Relaxed structures: Cmcm Al2TiO5(010) on P42/nmc ZrO2(101)

2 cells of Al2TiO5(010) on 3 of ZrO2(101), with [100] along [010]; the film is strained by +0.2% and −1.6% in the plane and +0.4% along its normal. The learned potential PET-MAD placed the film on the substrate, for up to three pairs of terminations. DFT then relaxed up to 6 Å on each side of the interface, with the rest of the substrate held and the rest of the film rigid, and the same atoms of each slab alone.

The interface (32 Al, 164 O, 16 Ti and 42 Zr atoms), relaxed in r2SCAN+rVV10:
254
Lattice="3.5958 0 0 0 18.9695 0 0 0 51.84" pbc="T T F"
O 1.778 5.756 6.669
O 1.778 12.079 6.669
O 1.778 18.402 6.669
O 0.002 2.259 6.884
O 0.002 8.582 6.884
O 0.002 14.905 6.884
Zr 1.793 1.315 7.498
Zr 1.793 7.638 7.498
Zr 1.793 13.961 7.498
Zr 0.019 4.576 7.615
Zr 0.019 10.899 7.615
Zr 0.019 17.222 7.615
O 1.805 3.701 8.187
O 1.805 10.024 8.187
O 1.805 16.347 8.187
O 3.587 0.112 8.446
O 3.587 6.436 8.446
O 3.587 12.759 8.446
O 1.793 1.536 9.583
O 1.793 7.86 9.583
O 1.793 14.183 9.583
O 0.005 4.298 9.85
O 0.005 10.621 9.85
O 0.005 16.944 9.85
Zr 1.799 3.415 10.443
Zr 1.799 9.738 10.443
Zr 1.799 16.061 10.443
Zr 0.002 0.289 10.497
Zr 0.002 6.612 10.497
Zr 0.002 12.935 10.497
O 1.799 5.743 11.069
O 1.799 12.066 11.069
O 1.799 18.39 11.069
O 3.595 2.171 11.349
O 3.595 8.495 11.349
O 3.595 14.818 11.349
O 1.798 3.611 12.533
O 1.798 9.934 12.533
O 1.798 16.257 12.533
O 0 0.022 12.827
O 0 6.346 12.827
O 0 12.669 12.827
Zr 0 2.328 13.419
Zr 1.798 5.489 13.419
Zr 0 8.651 13.419
Zr 1.798 11.812 13.419
Zr 0 14.974 13.419
Zr 1.798 18.136 13.419
O 1.798 1.471 14.011
O 1.798 7.795 14.011
O 1.798 14.118 14.011
O 0 4.206 14.306
O 0 10.53 14.306
O 0 16.853 14.306
O 1.798 5.655 15.49
O 1.798 11.979 15.49
O 1.798 18.302 15.49
O 0 2.067 15.785
O 0 8.39 15.785
O 0 14.714 15.785
Zr 1.798 1.211 16.377
Zr 0 4.372 16.377
Zr 1.798 7.534 16.377
Zr 0 10.696 16.377
Zr 1.798 13.857 16.377
Zr 0 17.019 16.377
O 1.798 3.516 16.969
O 1.798 9.839 16.969
O 1.798 16.163 16.969
O 0 6.251 17.264
O 0 12.575 17.264
O 0 18.898 17.264
O 1.798 1.377 18.448
O 1.798 7.7 18.448
O 1.798 14.023 18.448
O 0 4.112 18.743
O 0 10.435 18.743
O 0 16.759 18.743
Zr 0 0.094 19.335
Zr 1.798 3.256 19.335
Zr 0 6.417 19.335
Zr 1.798 9.579 19.335
Zr 0 12.741 19.335
Zr 1.798 15.902 19.335
O 1.798 5.561 19.927
O 1.798 11.884 19.927
O 1.798 18.207 19.927
O 0 1.973 20.222
O 0 8.296 20.222
O 0 14.619 20.222
O 1.872 3.426 21.406
O 1.755 9.76 21.386
O 1.856 15.995 21.439
O 0.038 18.827 21.601
O 3.569 6.135 21.716
O 3.538 12.573 21.699
Zr 1.833 18 22.232
Zr 0.032 2.106 22.3
Zr 1.767 5.279 22.284
Zr 3.469 8.576 22.262
Zr 1.749 11.625 22.336
Zr 3.495 14.792 22.311
O 1.835 1.206 22.782
O 1.667 7.665 22.873
O 3.536 10.473 23.039
O 0.136 16.824 23.033
O 1.695 13.816 23.052
O 0.177 3.973 23.226
O 2.018 5.587 24.379
O 1.932 18.026 24.434
O 0.037 1.468 24.532
O 3.412 8.422 24.527
O 1.723 11.187 24.52
O 3.382 14.994 24.585
Zr 1.589 7.532 25.055
Zr 0.132 16.985 25.101
Zr 0.214 4.346 25.276
Zr 3.581 10.634 25.311
O 3.411 12.718 25.345
Zr 1.619 13.863 25.292
Zr 1.761 1.106 25.363
O 2.006 3.248 25.37
O 0.47 6.313 26.316
O 1.48 15.882 26.298
O 1.425 9.085 26.383
O 0.471 18.494 26.448
O 1.257 1.625 27.346
O 0.613 11.149 27.32
O 1.289 13.627 27.328
O 0.538 4.084 27.355
Al 0.761 5.784 28.078
Al 0.982 9.489 28.117
Al 1.128 15.316 28.066
Al 0.898 18.947 28.157
O 2.585 5.881 28.57
O 2.764 9.38 28.622
O 2.896 15.382 28.564
Ti 0.886 2.874 28.68
Ti 0.983 12.372 28.659
O 2.711 18.854 28.651
O 0.88 7.627 28.975
O 1.004 17.105 29
O 2.674 2.877 29.427
O 2.795 12.375 29.402
O 0.881 1.134 29.814
O 0.86 4.623 29.792
Ti 2.68 7.624 29.759
O 0.996 10.636 29.792
O 1.02 14.111 29.785
Ti 2.798 17.107 29.777
Al 2.682 1.04 30.249
Al 2.654 4.712 30.232
Al 2.791 10.529 30.237
Al 2.822 14.196 30.227
O 2.701 6.369 31.097
O 2.74 8.872 31.108
O 2.775 15.847 31.103
O 2.733 18.35 31.123
O 2.709 1.618 31.971
O 2.705 4.142 31.967
O 2.764 11.102 31.966
O 2.772 13.623 31.965
Al 2.738 5.794 32.847
Al 2.737 9.449 32.845
Al 2.738 15.279 32.847
Al 2.737 18.934 32.845
Ti 2.737 2.879 33.289
O 0.94 5.878 33.289
O 0.939 9.365 33.286
Ti 2.737 12.364 33.289
O 0.94 15.362 33.289
O 0.939 18.849 33.286
O 2.737 7.622 33.722
O 2.737 17.106 33.722
O 0.939 2.879 34.036
O 0.939 12.364 34.036
O 2.737 1.137 34.472
O 2.737 4.622 34.473
Ti 0.939 7.622 34.47
O 2.737 10.621 34.472
O 2.737 14.107 34.473
Ti 0.939 17.106 34.47
Al 0.939 1.053 34.913
Al 0.939 4.707 34.913
Al 0.939 10.537 34.913
Al 0.939 14.192 34.913
O 0.939 6.373 35.804
O 0.94 8.872 35.801
O 0.939 15.858 35.804
O 0.94 18.357 35.801
O 0.94 1.629 36.641
O 0.939 4.13 36.641
O 0.94 11.114 36.641
O 0.939 13.614 36.641
Al 0.94 5.794 37.531
Al 0.939 9.449 37.53
Al 0.94 15.279 37.531
Al 0.939 18.934 37.53
Ti 0.939 2.879 37.974
O 2.738 5.878 37.974
O 2.737 9.365 37.971
Ti 0.939 12.364 37.974
O 2.738 15.362 37.974
O 2.737 18.849 37.971
O 0.939 7.622 38.407
O 0.939 17.106 38.407
O 2.737 2.879 38.721
O 2.737 12.364 38.721
O 0.939 1.137 39.157
O 0.939 4.622 39.158
Ti 2.737 7.622 39.154
O 0.939 10.621 39.157
O 0.939 14.107 39.158
Ti 2.737 17.106 39.154
Al 2.737 1.053 39.598
Al 2.737 4.707 39.598
Al 2.737 10.537 39.598
Al 2.737 14.192 39.598
O 2.736 6.373 40.466
O 2.737 8.87 40.466
O 2.736 15.858 40.466
O 2.737 18.355 40.466
O 2.736 1.603 41.347
O 2.736 4.154 41.346
O 2.736 11.088 41.347
O 2.736 13.639 41.346
Al 2.736 5.897 42.208
Al 2.736 9.345 42.208
Al 2.736 15.382 42.208
Al 2.736 18.829 42.208
Ti 2.737 2.88 42.637
O 0.938 5.866 42.581
O 0.938 9.379 42.583
Ti 2.737 12.364 42.637
O 0.938 15.35 42.581
O 0.938 18.864 42.583
O 2.737 7.623 43.22
O 2.737 17.108 43.22
O 0.938 2.882 43.46
O 0.938 12.367 43.46
O 2.736 1.188 43.891
O 2.738 4.578 43.888
O 2.736 10.673 43.891
O 2.738 14.063 43.888
Al 0.938 0.951 44.088
Al 0.94 4.809 44.087
Al 0.938 10.436 44.088
Al 0.94 14.294 44.087
Ti 0.938 7.624 44.152
Ti 0.938 17.109 44.152
O 0.939 6.192 45.183
O 0.937 9.054 45.185
O 0.939 15.677 45.183
O 0.937 18.539 45.185

The strained slab of Cmcm Al2TiO5(010) alone (32 Al, 80 O and 16 Ti atoms), relaxed in r2SCAN+rVV10:
128
Lattice="3.5958 0 0 0 18.9695 0 0 0 32" pbc="T T F"
O 0.937 1.453 7.027
O 0.938 4.311 7.027
O 0.937 10.938 7.027
O 0.938 13.796 7.027
Al 0.938 0.07 8.123
Ti 0.938 2.882 8.062
Al 0.938 5.694 8.123
Al 0.938 9.555 8.123
Ti 0.938 12.367 8.062
Al 0.938 15.179 8.123
O 2.736 5.931 8.332
O 2.736 9.318 8.332
O 2.736 15.416 8.332
O 2.736 18.802 8.332
O 0.938 7.624 8.764
O 0.938 17.109 8.764
O 2.736 2.882 9.005
O 2.736 12.367 9.005
O 0.938 1.121 9.628
O 0.938 4.643 9.628
Ti 2.736 7.624 9.575
O 0.938 10.606 9.628
O 0.938 14.127 9.628
Ti 2.736 17.109 9.575
Al 2.736 1.154 10.01
Al 2.736 4.609 10.011
Al 2.736 10.639 10.01
Al 2.736 14.094 10.011
O 2.736 6.349 10.874
O 2.736 8.899 10.873
O 2.736 15.834 10.874
O 2.736 18.384 10.873
O 2.736 1.632 11.749
O 2.736 4.131 11.749
O 2.736 11.117 11.749
O 2.736 13.616 11.749
Al 2.737 5.796 12.625
Al 2.736 9.451 12.623
Al 2.737 15.281 12.625
Al 2.736 18.936 12.623
Ti 2.736 2.882 13.067
O 0.939 5.88 13.067
O 0.938 9.367 13.065
Ti 2.736 12.366 13.067
O 0.939 15.364 13.067
O 0.938 18.851 13.065
O 2.736 7.624 13.5
O 2.736 17.108 13.5
O 0.938 2.882 13.815
O 0.938 12.366 13.815
O 2.736 1.139 14.25
Ti 0.939 7.624 14.248
O 2.736 10.623 14.25
Ti 0.939 17.108 14.248
O 2.736 4.624 14.251
O 2.736 14.109 14.251
Al 0.938 1.055 14.691
Al 0.939 4.709 14.691
Al 0.938 10.54 14.691
Al 0.939 14.194 14.691
O 0.939 6.375 15.582
O 0.939 8.874 15.58
O 0.939 15.86 15.582
O 0.939 18.359 15.58
O 0.939 1.631 16.419
O 0.938 4.132 16.419
O 0.939 11.116 16.419
O 0.938 13.616 16.419
Al 0.939 5.796 17.31
Al 0.938 9.451 17.308
Al 0.939 15.281 17.31
Al 0.938 18.936 17.308
O 2.736 9.367 17.749
O 2.736 18.851 17.749
Ti 0.939 2.882 17.752
O 2.737 5.88 17.752
Ti 0.939 12.366 17.752
O 2.737 15.364 17.752
O 0.939 7.624 18.185
O 0.939 17.108 18.185
O 2.736 2.882 18.499
O 2.736 12.366 18.499
O 0.939 1.139 18.935
O 0.938 4.624 18.936
Ti 2.737 7.624 18.933
O 0.939 10.623 18.935
O 0.938 14.109 18.936
Ti 2.737 17.108 18.933
Al 2.736 1.055 19.376
Al 2.736 4.709 19.376
Al 2.736 10.54 19.376
Al 2.736 14.194 19.376
O 2.736 6.375 20.244
O 2.736 8.872 20.244
O 2.736 15.86 20.244
O 2.736 18.357 20.244
O 2.735 1.606 21.125
O 2.735 4.156 21.124
O 2.735 11.09 21.125
O 2.735 13.641 21.124
Al 2.735 5.899 21.986
Al 2.735 9.347 21.986
Al 2.735 15.384 21.986
Al 2.735 18.832 21.986
Ti 2.736 2.882 22.415
O 0.937 5.868 22.359
O 0.938 9.381 22.361
Ti 2.736 12.367 22.415
O 0.937 15.352 22.359
O 0.938 18.866 22.361
O 2.736 7.625 22.998
O 2.736 17.11 22.998
O 0.938 2.884 23.238
O 0.938 12.369 23.238
O 2.736 1.19 23.669
O 2.737 4.58 23.666
O 2.736 10.675 23.669
O 2.737 14.065 23.666
Al 0.938 0.954 23.866
Al 0.939 4.811 23.865
Ti 0.938 7.626 23.93
Al 0.938 10.438 23.866
Al 0.939 14.296 23.865
Ti 0.938 17.111 23.93
O 0.939 6.194 24.961
O 0.936 9.056 24.963
O 0.939 15.679 24.961
O 0.936 18.541 24.963
